Relaxed structures from a DFT study of Mn at the Σ9 (114)[1-10] symmetric tilt grain boundary in fcc Cu

They can include metastable forms and reference structures, such as a clean host or a free molecule. Learned potentials proposed many of the starting structures, and made any amorphous part.

A slab (Cu215Mn, net moment 4.4 μB), relaxed in r2SCAN with the first 32 atoms held:
216
Lattice="10.1135 0 0 5.0567 10.727 0 0 0 35.8" pbc="T T F"
Cu 0.633 1.252 16.306
Cu 3.161 1.252 16.306
Cu 5.69 1.252 16.306
Cu 8.218 1.252 16.306
Cu 4.426 5.955 16.878
Cu 6.954 5.955 16.878
Cu 9.482 5.955 16.878
Cu 12.01 5.955 16.878
Cu 6.954 10.02 17.302
Cu 9.482 10.02 17.302
Cu 12.01 10.02 17.302
Cu 14.539 10.02 17.302
Cu 1.897 2.639 17.849
Cu 4.426 2.639 17.849
Cu 6.954 2.639 17.849
Cu 9.482 2.639 17.849
Cu 5.69 8.003 17.95
Cu 8.218 8.003 17.95
Cu 10.746 8.003 17.95
Cu 13.274 8.003 17.95
Cu 3.161 4.656 18.496
Cu 5.69 4.656 18.496
Cu 8.218 4.656 18.496
Cu 10.746 4.656 18.496
Cu 0.633 0.592 18.92
Cu 3.161 0.592 18.92
Cu 5.69 0.592 18.92
Cu 8.218 0.592 18.92
Cu 4.426 6.616 19.492
Cu 6.954 6.616 19.492
Cu 9.482 6.616 19.492
Cu 12.01 6.616 19.492
Cu 5.682 8.278 6.499
Cu 8.21 8.278 6.499
Cu 10.738 8.278 6.499
Cu 13.267 8.278 6.499
Cu 4.418 6.105 6.949
Cu 6.946 6.105 6.949
Cu 9.475 6.106 6.948
Cu 12.003 6.105 6.949
Cu 6.946 10.294 7.475
Cu 9.474 10.294 7.474
Cu 12.002 10.294 7.475
Cu 14.531 10.294 7.475
Cu 3.153 4.061 7.903
Cu 5.681 4.061 7.903
Cu 8.209 4.061 7.903
Cu 10.738 4.061 7.903
Cu 4.417 8.01 8.54
Cu 6.945 8.01 8.54
Cu 9.474 8.01 8.54
Cu 12.002 8.01 8.54
Cu 3.152 1.515 8.579
Cu 5.681 1.515 8.579
Cu 8.209 1.515 8.579
Cu 10.737 1.515 8.579
Cu 4.416 5.664 9.336
Cu 6.944 5.664 9.336
Cu 9.473 5.664 9.336
Cu 12.001 5.664 9.336
Cu 5.683 9.897 9.589
Cu 8.211 9.897 9.589
Cu 10.74 9.897 9.588
Cu 13.268 9.897 9.589
Cu 1.889 3.264 9.945
Cu 4.417 3.264 9.945
Cu 6.945 3.264 9.945
Cu 9.474 3.264 9.945
Cu 5.682 7.438 10.585
Cu 8.211 7.437 10.584
Cu 10.739 7.437 10.584
Cu 13.267 7.437 10.584
Cu 1.893 0.964 10.774
Cu 4.422 0.964 10.774
Cu 6.95 0.964 10.774
Cu 9.478 0.964 10.774
Cu 3.155 5.005 11.398
Cu 5.683 5.005 11.398
Cu 8.212 5.005 11.398
Cu 10.74 5.005 11.398
Cu 4.422 9.294 11.661
Cu 6.951 9.294 11.661
Cu 9.479 9.294 11.66
Cu 12.007 9.294 11.66
Cu 3.16 2.7 12.143
Cu 5.689 2.7 12.144
Cu 8.217 2.7 12.143
Cu 10.745 2.7 12.143
Cu 4.423 6.779 12.631
Cu 6.952 6.78 12.631
Cu 9.48 6.78 12.631
Cu 12.008 6.779 12.631
Cu 0.634 0.368 12.875
Cu 3.162 0.369 12.876
Cu 5.69 0.368 12.875
Cu 8.219 0.369 12.876
Cu 4.425 4.417 13.566
Cu 6.954 4.417 13.566
Cu 9.482 4.416 13.567
Cu 12.011 4.417 13.567
Cu 5.69 8.623 13.688
Cu 8.219 8.623 13.688
Cu 10.747 8.623 13.688
Cu 13.275 8.623 13.688
Cu 1.899 2.12 14.314
Cu 4.428 2.12 14.314
Cu 6.956 2.12 14.314
Cu 9.484 2.12 14.314
Cu 3.162 6.211 14.731
Cu 5.691 6.211 14.73
Cu 8.219 6.211 14.731
Cu 10.747 6.211 14.731
Cu 6.956 10.402 14.882
Cu 9.485 10.402 14.882
Cu 12.013 10.402 14.882
Cu 14.541 10.402 14.882
Cu 4.426 8.119 15.766
Cu 6.954 8.119 15.766
Cu 9.483 8.119 15.766
Cu 12.011 8.119 15.766
Cu 3.16 3.863 15.871
Cu 5.689 3.864 15.87
Cu 8.217 3.863 15.871
Cu 10.745 3.863 15.871
Cu 4.425 9.227 19.927
Cu 6.953 9.227 19.927
Cu 9.481 9.227 19.927
Cu 12.01 9.227 19.928
Cu 3.161 2.756 20.034
Cu 5.69 2.756 20.034
Cu 8.219 2.756 20.034
Cu 10.747 2.756 20.034
Cu 3.162 5.039 20.916
Cu 5.692 5.039 20.915
Cu 8.223 5.039 20.916
Cu 10.749 5.04 20.918
Cu 1.898 0.849 21.068
Cu 4.428 0.847 21.065
Cu 6.953 0.847 21.065
Cu 9.483 0.849 21.067
Cu 5.692 7.484 21.483
Cu 8.22 7.483 21.484
Cu 10.748 7.484 21.485
Cu 13.276 7.484 21.483
Cu 1.897 3.26 22.116
Cu 4.426 3.261 22.111
Cu 6.956 3.261 22.111
Cu 9.485 3.26 22.116
Cu 5.69 9.782 22.229
Cu 8.219 9.78 22.231
Cu 10.746 9.781 22.232
Cu 13.274 9.78 22.23
Cu 4.425 5.731 22.92
Cu 6.956 5.731 22.921
Cu 9.485 5.731 22.927
Cu 12.01 5.731 22.926
Cu 3.164 1.414 23.161
Cu 5.688 1.417 23.168
Cu 8.211 1.414 23.161
Cu 10.744 1.414 23.169
Cu 4.426 8.065 23.651
Cu 6.952 8.065 23.651
Cu 9.481 8.067 23.655
Cu 12.01 8.067 23.655
Cu 3.159 3.933 24.142
Cu 5.687 3.929 24.138
Cu 8.215 3.932 24.142
Cu 10.744 3.928 24.154
Cu 6.95 10.364 24.398
Cu 9.477 10.372 24.404
Cu 12.005 10.372 24.404
Cu 14.531 10.364 24.399
Cu 3.163 6.336 25.02
Cu 5.686 6.321 25.016
Cu 8.21 6.336 25.02
Cu 10.743 6.335 25.026
Cu 1.901 2.064 25.21
Cu 4.421 2.076 25.216
Cu 6.945 2.076 25.216
Cu 9.465 2.063 25.211
Cu 5.682 8.606 25.849
Cu 8.211 8.633 25.855
Cu 10.739 8.634 25.855
Cu 13.267 8.632 25.855
Cu 4.423 4.543 26.212
Cu 6.945 4.542 26.212
Cu 9.47 4.553 26.217
Cu 12.011 4.554 26.217
Cu 0.624 0.258 26.467
Cu 3.148 0.307 26.47
Cu 5.681 0.305 26.468
Cu 8.213 0.306 26.47
Cu 4.417 6.875 27.224
Cu 6.947 6.875 27.224
Cu 9.473 6.888 27.223
Cu 12.004 6.888 27.223
Cu 5.683 2.65 27.264
Mn 10.74 2.614 27.326
Cu 3.181 2.661 27.274
Cu 8.184 2.66 27.275
Cu 6.95 9.408 27.901
Cu 9.475 9.429 27.9
Cu 12.002 9.429 27.899
Cu 14.527 9.407 27.901
Cu 3.149 4.929 28.337
Cu 5.683 4.931 28.331
Cu 8.216 4.929 28.337
Cu 10.739 4.958 28.367
Cu 0.626 0.686 28.927
Cu 5.683 0.742 28.854
Cu 3.145 0.751 28.852
Cu 8.221 0.75 28.852
Cu 4.431 2.915 29.317
Cu 6.935 2.915 29.317
Cu 1.907 2.919 29.386
Cu 9.459 2.918 29.386

A slab (Cu215Mn, net moment 4.5 μB), relaxed in r2SCAN with the first 32 atoms held:
216
Lattice="10.1135 0 0 5.0567 10.727 0 0 0 35.8" pbc="T T F"
Cu 0.633 1.252 16.306
Cu 3.161 1.252 16.306
Cu 5.69 1.252 16.306
Cu 8.218 1.252 16.306
Cu 4.426 5.955 16.878
Cu 6.954 5.955 16.878
Cu 9.482 5.955 16.878
Cu 12.01 5.955 16.878
Cu 6.954 10.02 17.302
Cu 9.482 10.02 17.302
Cu 12.01 10.02 17.302
Cu 14.539 10.02 17.302
Cu 1.897 2.639 17.849
Cu 4.426 2.639 17.849
Cu 6.954 2.639 17.849
Cu 9.482 2.639 17.849
Cu 5.69 8.003 17.95
Cu 8.218 8.003 17.95
Cu 10.746 8.003 17.95
Cu 13.274 8.003 17.95
Cu 3.161 4.656 18.496
Cu 5.69 4.656 18.496
Cu 8.218 4.656 18.496
Cu 10.746 4.656 18.496
Cu 0.633 0.592 18.92
Cu 3.161 0.592 18.92
Cu 5.69 0.592 18.92
Cu 8.218 0.592 18.92
Cu 4.426 6.616 19.492
Cu 6.954 6.616 19.492
Cu 9.482 6.616 19.492
Cu 12.01 6.616 19.492
Cu 5.681 8.278 6.502
Cu 8.21 8.278 6.502
Cu 10.738 8.278 6.502
Cu 13.266 8.278 6.502
Cu 4.417 6.106 6.951
Cu 6.946 6.106 6.951
Cu 9.474 6.106 6.951
Cu 12.002 6.106 6.951
Cu 6.945 10.294 7.477
Cu 9.474 10.294 7.477
Cu 12.002 10.294 7.477
Cu 14.53 10.294 7.477
Cu 3.152 4.061 7.905
Cu 5.681 4.061 7.905
Cu 8.209 4.061 7.905
Cu 10.737 4.061 7.905
Cu 4.417 8.01 8.542
Cu 6.945 8.01 8.542
Cu 9.473 8.01 8.542
Cu 12.002 8.01 8.542
Cu 3.152 1.515 8.581
Cu 5.68 1.515 8.581
Cu 8.209 1.515 8.581
Cu 10.737 1.515 8.581
Cu 4.415 5.664 9.338
Cu 6.944 5.664 9.338
Cu 9.472 5.664 9.338
Cu 12.001 5.664 9.338
Cu 5.683 9.898 9.59
Cu 8.211 9.898 9.59
Cu 10.739 9.898 9.59
Cu 13.268 9.898 9.59
Cu 1.888 3.264 9.946
Cu 4.417 3.264 9.946
Cu 6.945 3.264 9.946
Cu 9.473 3.264 9.946
Cu 5.682 7.438 10.586
Cu 8.21 7.437 10.586
Cu 10.738 7.437 10.586
Cu 13.267 7.437 10.586
Cu 1.893 0.964 10.775
Cu 4.421 0.964 10.776
Cu 6.95 0.964 10.775
Cu 9.478 0.964 10.775
Cu 3.154 5.005 11.399
Cu 5.683 5.005 11.399
Cu 8.211 5.005 11.399
Cu 10.739 5.005 11.399
Cu 4.422 9.294 11.661
Cu 6.95 9.294 11.661
Cu 9.479 9.294 11.661
Cu 12.007 9.294 11.661
Cu 3.16 2.7 12.144
Cu 5.688 2.7 12.144
Cu 8.217 2.7 12.144
Cu 10.745 2.7 12.144
Cu 4.423 6.779 12.632
Cu 6.951 6.779 12.632
Cu 9.479 6.779 12.632
Cu 12.008 6.779 12.632
Cu 0.633 0.368 12.876
Cu 3.162 0.368 12.876
Cu 5.69 0.368 12.876
Cu 8.218 0.368 12.876
Cu 4.425 4.416 13.567
Cu 6.954 4.416 13.567
Cu 9.482 4.416 13.567
Cu 12.01 4.416 13.568
Cu 5.69 8.623 13.688
Cu 8.219 8.623 13.688
Cu 10.747 8.623 13.688
Cu 13.275 8.623 13.688
Cu 1.899 2.12 14.314
Cu 4.427 2.12 14.314
Cu 6.956 2.12 14.314
Cu 9.484 2.12 14.314
Cu 3.162 6.211 14.731
Cu 5.69 6.211 14.731
Cu 8.219 6.211 14.731
Cu 10.747 6.211 14.731
Cu 6.956 10.402 14.882
Cu 9.485 10.402 14.882
Cu 12.013 10.402 14.882
Cu 14.541 10.402 14.882
Cu 4.426 8.118 15.766
Cu 6.954 8.118 15.766
Cu 9.482 8.119 15.766
Cu 12.011 8.118 15.766
Cu 3.16 3.863 15.871
Cu 5.689 3.863 15.871
Cu 8.217 3.863 15.871
Cu 10.745 3.863 15.871
Cu 4.424 9.227 19.927
Cu 6.953 9.227 19.927
Cu 9.482 9.227 19.927
Cu 12.01 9.227 19.928
Cu 3.161 2.755 20.033
Cu 5.69 2.755 20.033
Cu 8.219 2.755 20.033
Cu 10.747 2.755 20.033
Cu 3.163 5.04 20.916
Cu 5.692 5.038 20.914
Cu 8.221 5.038 20.913
Cu 10.749 5.04 20.915
Cu 1.897 0.848 21.067
Cu 4.426 0.848 21.068
Cu 6.954 0.848 21.069
Cu 9.482 0.848 21.068
Cu 5.691 7.483 21.483
Cu 8.221 7.483 21.483
Cu 10.749 7.483 21.486
Cu 13.276 7.484 21.485
Cu 1.898 3.263 22.11
Cu 4.425 3.26 22.11
Cu 6.954 3.26 22.11
Cu 9.484 3.261 22.11
Cu 5.689 9.779 22.228
Cu 8.218 9.779 22.228
Cu 10.747 9.78 22.233
Cu 13.274 9.78 22.233
Cu 4.425 5.73 22.92
Cu 6.955 5.728 22.917
Cu 9.484 5.73 22.921
Cu 12.011 5.734 22.924
Cu 3.157 1.42 23.166
Cu 5.687 1.418 23.169
Cu 8.216 1.418 23.169
Cu 10.746 1.42 23.166
Cu 6.952 8.059 23.648
Cu 4.424 8.06 23.654
Cu 9.482 8.061 23.654
Cu 12.009 8.063 23.662
Cu 3.155 3.931 24.139
Cu 5.685 3.93 24.138
Cu 8.216 3.93 24.138
Cu 10.746 3.932 24.14
Cu 6.948 10.363 24.394
Cu 9.47 10.371 24.391
Cu 12.004 10.373 24.401
Cu 14.539 10.371 24.391
Cu 3.153 6.326 25.037
Cu 5.687 6.319 25.016
Cu 8.212 6.318 25.016
Cu 10.746 6.326 25.037
Cu 1.89 2.064 25.217
Cu 4.413 2.077 25.214
Cu 6.946 2.082 25.217
Cu 9.48 2.077 25.214
Cu 5.685 8.616 25.845
Cu 8.206 8.616 25.845
Cu 10.73 8.64 25.845
Cu 13.275 8.641 25.846
Cu 4.414 4.523 26.214
Cu 6.947 4.532 26.213
Cu 9.48 4.523 26.214
Cu 12.004 4.515 26.224
Cu 8.222 0.318 26.45
Cu 0.625 0.281 26.46
Cu 3.15 0.281 26.46
Cu 5.667 0.317 26.45
Cu 4.459 6.852 27.219
Cu 6.945 6.866 27.224
Cu 9.431 6.852 27.219
Cu 3.155 2.615 27.267
Cu 5.681 2.646 27.266
Cu 8.21 2.646 27.267
Cu 10.736 2.615 27.267
Mn 12.001 6.94 27.402
Cu 6.945 9.4 27.893
Cu 9.489 9.397 27.893
Cu 14.515 9.398 27.893
Cu 12.002 9.52 27.892
Cu 5.685 4.913 28.339
Cu 8.205 4.913 28.338
Cu 3.172 4.868 28.352
Cu 10.718 4.868 28.353
Cu 0.625 0.707 28.851
Cu 3.153 0.707 28.851
Cu 5.674 0.742 28.855
Cu 8.217 0.742 28.855
Cu 1.889 2.87 29.312
Cu 4.419 2.878 29.32
Cu 6.946 2.899 29.31
Cu 9.472 2.877 29.32

A slab (Cu215Mn, net moment 4.7 μB), relaxed in r2SCAN with the first 32 atoms held:
216
Lattice="10.1135 0 0 5.0567 10.727 0 0 0 35.8" pbc="T T F"
Cu 0.633 1.252 16.306
Cu 3.161 1.252 16.306
Cu 5.69 1.252 16.306
Cu 8.218 1.252 16.306
Cu 4.426 5.955 16.878
Cu 6.954 5.955 16.878
Cu 9.482 5.955 16.878
Cu 12.01 5.955 16.878
Cu 6.954 10.02 17.302
Cu 9.482 10.02 17.302
Cu 12.01 10.02 17.302
Cu 14.539 10.02 17.302
Cu 1.897 2.639 17.849
Cu 4.426 2.639 17.849
Cu 6.954 2.639 17.849
Cu 9.482 2.639 17.849
Cu 5.69 8.003 17.95
Cu 8.218 8.003 17.95
Cu 10.746 8.003 17.95
Cu 13.274 8.003 17.95
Cu 3.161 4.656 18.496
Cu 5.69 4.656 18.496
Cu 8.218 4.656 18.496
Cu 10.746 4.656 18.496
Cu 0.633 0.592 18.92
Cu 3.161 0.592 18.92
Cu 5.69 0.592 18.92
Cu 8.218 0.592 18.92
Cu 4.426 6.616 19.492
Cu 6.954 6.616 19.492
Cu 9.482 6.616 19.492
Cu 12.01 6.616 19.492
Cu 5.681 8.278 6.5
Cu 8.21 8.277 6.5
Cu 10.738 8.277 6.5
Cu 13.266 8.278 6.5
Cu 4.417 6.105 6.95
Cu 6.946 6.105 6.95
Cu 9.474 6.105 6.949
Cu 12.002 6.105 6.95
Cu 6.945 10.294 7.476
Cu 9.474 10.294 7.476
Cu 12.002 10.294 7.476
Cu 14.53 10.294 7.475
Cu 3.152 4.061 7.904
Cu 5.681 4.061 7.904
Cu 8.209 4.061 7.904
Cu 10.737 4.061 7.904
Cu 4.417 8.009 8.54
Cu 6.945 8.009 8.541
Cu 9.473 8.009 8.54
Cu 12.002 8.009 8.54
Cu 3.152 1.515 8.58
Cu 5.68 1.515 8.58
Cu 8.209 1.515 8.58
Cu 10.737 1.515 8.58
Cu 4.415 5.664 9.337
Cu 6.944 5.664 9.337
Cu 9.472 5.664 9.337
Cu 12 5.664 9.337
Cu 5.682 9.897 9.589
Cu 8.211 9.897 9.589
Cu 10.739 9.897 9.589
Cu 13.268 9.897 9.589
Cu 1.888 3.264 9.945
Cu 4.417 3.264 9.945
Cu 6.945 3.264 9.945
Cu 9.473 3.264 9.945
Cu 5.682 7.437 10.585
Cu 8.21 7.437 10.585
Cu 10.738 7.437 10.585
Cu 13.267 7.437 10.585
Cu 1.893 0.964 10.775
Cu 4.421 0.964 10.775
Cu 6.949 0.964 10.775
Cu 9.478 0.964 10.775
Cu 3.154 5.005 11.398
Cu 5.683 5.005 11.398
Cu 8.211 5.005 11.398
Cu 10.739 5.005 11.398
Cu 4.422 9.294 11.661
Cu 6.95 9.294 11.66
Cu 9.479 9.293 11.661
Cu 12.007 9.293 11.661
Cu 3.16 2.7 12.143
Cu 5.688 2.7 12.143
Cu 8.216 2.7 12.143
Cu 10.745 2.7 12.143
Cu 4.423 6.779 12.631
Cu 6.951 6.779 12.631
Cu 9.479 6.779 12.631
Cu 12.008 6.779 12.631
Cu 0.633 0.368 12.876
Cu 3.162 0.368 12.876
Cu 5.69 0.368 12.876
Cu 8.218 0.368 12.876
Cu 4.425 4.416 13.567
Cu 6.954 4.416 13.567
Cu 9.482 4.416 13.567
Cu 12.01 4.416 13.567
Cu 5.69 8.623 13.688
Cu 8.218 8.623 13.688
Cu 10.747 8.622 13.688
Cu 13.275 8.622 13.688
Cu 1.899 2.119 14.314
Cu 4.427 2.119 14.314
Cu 6.956 2.119 14.314
Cu 9.484 2.12 14.314
Cu 3.162 6.211 14.731
Cu 5.69 6.211 14.731
Cu 8.218 6.211 14.731
Cu 10.747 6.211 14.731
Cu 6.956 10.402 14.882
Cu 9.485 10.402 14.882
Cu 12.013 10.402 14.882
Cu 14.541 10.402 14.882
Cu 4.425 8.118 15.766
Cu 6.954 8.118 15.766
Cu 9.482 8.118 15.766
Cu 12.01 8.118 15.766
Cu 3.16 3.863 15.871
Cu 5.689 3.863 15.871
Cu 8.217 3.863 15.871
Cu 10.745 3.863 15.871
Cu 4.424 9.229 19.929
Cu 6.953 9.229 19.927
Cu 9.482 9.229 19.929
Cu 12.01 9.228 19.929
Cu 3.162 2.755 20.032
Cu 5.69 2.756 20.032
Cu 8.217 2.756 20.032
Cu 10.746 2.755 20.032
Cu 3.165 5.039 20.915
Cu 5.693 5.04 20.915
Cu 8.219 5.04 20.915
Cu 10.748 5.039 20.915
Cu 1.898 0.848 21.069
Cu 4.427 0.849 21.068
Cu 6.954 0.849 21.069
Cu 9.481 0.849 21.068
Cu 5.693 7.486 21.482
Cu 8.218 7.486 21.481
Cu 10.748 7.486 21.484
Cu 13.277 7.486 21.484
Cu 1.898 3.258 22.107
Cu 4.429 3.259 22.108
Cu 6.954 3.26 22.11
Cu 9.48 3.26 22.108
Cu 5.689 9.782 22.232
Cu 8.219 9.782 22.232
Cu 10.748 9.783 22.237
Cu 13.274 9.783 22.237
Cu 4.43 5.734 22.919
Cu 6.954 5.733 22.925
Cu 9.479 5.734 22.919
Cu 12.011 5.733 22.916
Cu 3.162 1.418 23.169
Cu 5.69 1.417 23.173
Cu 8.213 1.417 23.173
Cu 10.741 1.418 23.169
Cu 4.427 8.067 23.651
Cu 6.953 8.066 23.652
Cu 9.479 8.067 23.651
Cu 12.009 8.067 23.655
Cu 3.162 3.931 24.128
Cu 5.688 3.932 24.141
Cu 8.213 3.932 24.141
Cu 10.74 3.931 24.128
Cu 6.947 10.372 24.397
Cu 9.478 10.372 24.407
Cu 12.004 10.37 24.416
Cu 14.53 10.372 24.407
Cu 3.16 6.325 25.009
Cu 5.684 6.336 25.027
Cu 8.215 6.335 25.027
Cu 10.739 6.324 25.009
Cu 1.89 2.08 25.209
Cu 4.42 2.078 25.218
Cu 6.946 2.073 25.224
Cu 9.472 2.078 25.218
Cu 5.685 8.638 25.848
Cu 8.206 8.637 25.848
Cu 10.736 8.626 25.856
Cu 13.268 8.627 25.856
Cu 4.417 4.545 26.208
Cu 6.947 4.545 26.21
Cu 9.477 4.545 26.208
Cu 12.003 4.508 26.189
Cu 0.628 0.317 26.457
Cu 3.146 0.316 26.457
Cu 5.687 0.294 26.485
Cu 8.201 0.294 26.485
Cu 12.001 6.811 27.17
Cu 4.405 6.904 27.234
Cu 6.945 6.893 27.22
Cu 9.484 6.903 27.234
Cu 3.156 2.652 27.262
Cu 5.68 2.658 27.261
Cu 8.21 2.658 27.261
Cu 10.735 2.652 27.262
Cu 6.945 9.436 27.897
Cu 9.429 9.449 27.899
Cu 4.46 9.45 27.899
Mn 12.002 9.273 28.102
Cu 3.151 4.937 28.32
Cu 5.68 4.949 28.319
Cu 8.21 4.949 28.319
Cu 10.739 4.937 28.32
Cu 0.629 0.761 28.856
Cu 3.148 0.761 28.856
Cu 5.669 0.771 28.871
Cu 8.222 0.771 28.871
Cu 1.889 2.931 29.301
Cu 4.415 2.943 29.305
Cu 6.946 2.939 29.3
Cu 9.476 2.943 29.305

A slab (Cu215Mn, net moment 4.6 μB), relaxed in r2SCAN with the first 32 atoms held:
216
Lattice="10.1135 0 0 5.0567 10.727 0 0 0 35.8" pbc="T T F"
Cu 0.633 1.252 16.306
Cu 3.161 1.252 16.306
Cu 5.69 1.252 16.306
Cu 8.218 1.252 16.306
Cu 4.426 5.955 16.878
Cu 6.954 5.955 16.878
Cu 9.482 5.955 16.878
Cu 12.01 5.955 16.878
Cu 6.954 10.02 17.302
Cu 9.482 10.02 17.302
Cu 12.01 10.02 17.302
Cu 14.539 10.02 17.302
Cu 1.897 2.639 17.849
Cu 4.426 2.639 17.849
Cu 6.954 2.639 17.849
Cu 9.482 2.639 17.849
Cu 5.69 8.003 17.95
Cu 8.218 8.003 17.95
Cu 10.746 8.003 17.95
Cu 13.274 8.003 17.95
Cu 3.161 4.656 18.496
Cu 5.69 4.656 18.496
Cu 8.218 4.656 18.496
Cu 10.746 4.656 18.496
Cu 0.633 0.592 18.92
Cu 3.161 0.592 18.92
Cu 5.69 0.592 18.92
Cu 8.218 0.592 18.92
Cu 4.426 6.616 19.492
Cu 6.954 6.616 19.492
Cu 9.482 6.616 19.492
Cu 12.01 6.616 19.492
Cu 5.681 8.278 6.499
Cu 8.21 8.278 6.5
Cu 10.738 8.277 6.5
Cu 13.267 8.278 6.5
Cu 4.418 6.105 6.949
Cu 6.946 6.105 6.949
Cu 9.474 6.105 6.949
Cu 12.003 6.105 6.949
Cu 6.945 10.294 7.475
Cu 9.474 10.294 7.475
Cu 12.002 10.294 7.475
Cu 14.531 10.294 7.475
Cu 3.152 4.061 7.903
Cu 5.681 4.061 7.903
Cu 8.209 4.061 7.903
Cu 10.737 4.061 7.903
Cu 4.417 8.009 8.54
Cu 6.945 8.009 8.54
Cu 9.473 8.009 8.54
Cu 12.002 8.009 8.54
Cu 3.152 1.515 8.579
Cu 5.68 1.515 8.579
Cu 8.209 1.515 8.579
Cu 10.737 1.515 8.579
Cu 4.416 5.664 9.336
Cu 6.944 5.664 9.336
Cu 9.473 5.664 9.336
Cu 12.001 5.664 9.336
Cu 5.683 9.897 9.589
Cu 8.211 9.897 9.589
Cu 10.739 9.897 9.589
Cu 13.268 9.897 9.589
Cu 1.889 3.264 9.945
Cu 4.417 3.264 9.945
Cu 6.945 3.264 9.945
Cu 9.474 3.264 9.945
Cu 5.682 7.437 10.584
Cu 8.21 7.437 10.584
Cu 10.739 7.437 10.585
Cu 13.267 7.437 10.585
Cu 1.893 0.964 10.774
Cu 4.421 0.964 10.774
Cu 6.95 0.964 10.774
Cu 9.478 0.964 10.774
Cu 3.154 5.005 11.398
Cu 5.683 5.005 11.398
Cu 8.211 5.005 11.398
Cu 10.74 5.005 11.398
Cu 4.422 9.294 11.661
Cu 6.95 9.294 11.661
Cu 9.479 9.294 11.66
Cu 12.007 9.294 11.66
Cu 3.16 2.7 12.143
Cu 5.688 2.7 12.143
Cu 8.216 2.7 12.143
Cu 10.745 2.7 12.143
Cu 4.423 6.779 12.631
Cu 6.951 6.779 12.631
Cu 9.479 6.779 12.631
Cu 12.008 6.779 12.631
Cu 0.633 0.368 12.876
Cu 3.162 0.368 12.876
Cu 5.69 0.368 12.875
Cu 8.218 0.368 12.876
Cu 4.425 4.416 13.566
Cu 6.954 4.416 13.566
Cu 9.482 4.416 13.567
Cu 12.01 4.416 13.567
Cu 5.69 8.623 13.688
Cu 8.219 8.623 13.688
Cu 10.747 8.623 13.688
Cu 13.275 8.623 13.688
Cu 1.899 2.12 14.314
Cu 4.427 2.12 14.314
Cu 6.956 2.12 14.314
Cu 9.484 2.12 14.314
Cu 3.162 6.211 14.731
Cu 5.69 6.211 14.731
Cu 8.218 6.211 14.731
Cu 10.747 6.211 14.731
Cu 6.956 10.402 14.882
Cu 9.485 10.402 14.882
Cu 12.013 10.402 14.882
Cu 14.541 10.402 14.882
Cu 4.426 8.119 15.766
Cu 6.954 8.119 15.766
Cu 9.482 8.119 15.766
Cu 12.011 8.118 15.766
Cu 3.16 3.863 15.871
Cu 5.689 3.864 15.87
Cu 8.217 3.863 15.87
Cu 10.745 3.863 15.871
Cu 4.424 9.228 19.929
Cu 6.953 9.228 19.929
Cu 9.481 9.228 19.927
Cu 12.009 9.228 19.927
Cu 3.162 2.755 20.032
Cu 5.689 2.755 20.032
Cu 8.217 2.755 20.032
Cu 10.746 2.755 20.032
Cu 3.163 5.039 20.915
Cu 5.692 5.038 20.915
Cu 8.22 5.039 20.915
Cu 10.749 5.04 20.916
Cu 1.897 0.849 21.069
Cu 4.425 0.849 21.07
Cu 6.955 0.849 21.07
Cu 9.483 0.849 21.069
Cu 5.691 7.483 21.484
Cu 8.219 7.484 21.484
Cu 10.748 7.484 21.482
Cu 13.277 7.484 21.484
Cu 1.897 3.259 22.109
Cu 4.425 3.258 22.109
Cu 6.955 3.258 22.109
Cu 9.483 3.259 22.109
Cu 5.689 9.781 22.231
Cu 8.219 9.781 22.232
Cu 10.746 9.781 22.233
Cu 13.273 9.781 22.232
Cu 4.426 5.728 22.922
Cu 6.954 5.728 22.922
Cu 9.482 5.73 22.922
Cu 12.011 5.73 22.922
Cu 3.157 1.417 23.174
Cu 5.687 1.417 23.171
Cu 8.217 1.417 23.173
Cu 10.744 1.417 23.174
Cu 4.425 8.063 23.652
Cu 6.952 8.063 23.652
Cu 9.482 8.064 23.651
Cu 12.008 8.063 23.651
Cu 3.156 3.926 24.139
Cu 5.686 3.924 24.136
Cu 8.216 3.925 24.139
Cu 10.743 3.927 24.139
Cu 6.948 10.367 24.401
Cu 9.476 10.37 24.404
Cu 12.004 10.37 24.404
Cu 14.532 10.367 24.401
Cu 3.159 6.326 25.02
Cu 5.686 6.322 25.02
Cu 8.212 6.325 25.02
Cu 10.742 6.327 25.022
Cu 1.887 2.072 25.227
Cu 4.417 2.071 25.221
Cu 6.947 2.071 25.221
Cu 9.477 2.072 25.227
Cu 5.681 8.627 25.845
Cu 8.216 8.627 25.841
Cu 13.26 8.626 25.841
Cu 10.738 8.629 25.85
Cu 4.42 4.527 26.206
Cu 6.946 4.526 26.206
Cu 9.475 4.536 26.209
Cu 12.004 4.537 26.209
Cu 0.623 0.297 26.478
Cu 3.144 0.298 26.47
Cu 5.68 0.3 26.471
Cu 8.215 0.298 26.47
Cu 4.418 6.876 27.208
Cu 6.943 6.876 27.208
Cu 9.472 6.884 27.216
Cu 12.003 6.884 27.216
Cu 3.148 2.65 27.267
Cu 5.681 2.643 27.266
Cu 8.213 2.65 27.267
Cu 10.737 2.646 27.274
Cu 6.96 9.39 27.889
Cu 9.477 9.418 27.897
Cu 11.997 9.418 27.897
Cu 14.514 9.39 27.889
Cu 3.159 4.949 28.315
Cu 5.681 4.935 28.32
Cu 8.203 4.948 28.315
Cu 10.738 4.945 28.319
Cu 3.203 0.746 28.859
Cu 5.681 0.744 28.86
Cu 8.159 0.745 28.859
Mn 0.625 0.674 29.038
Cu 4.421 2.93 29.306
Cu 6.941 2.93 29.306
Cu 1.901 2.957 29.315
Cu 9.461 2.957 29.315
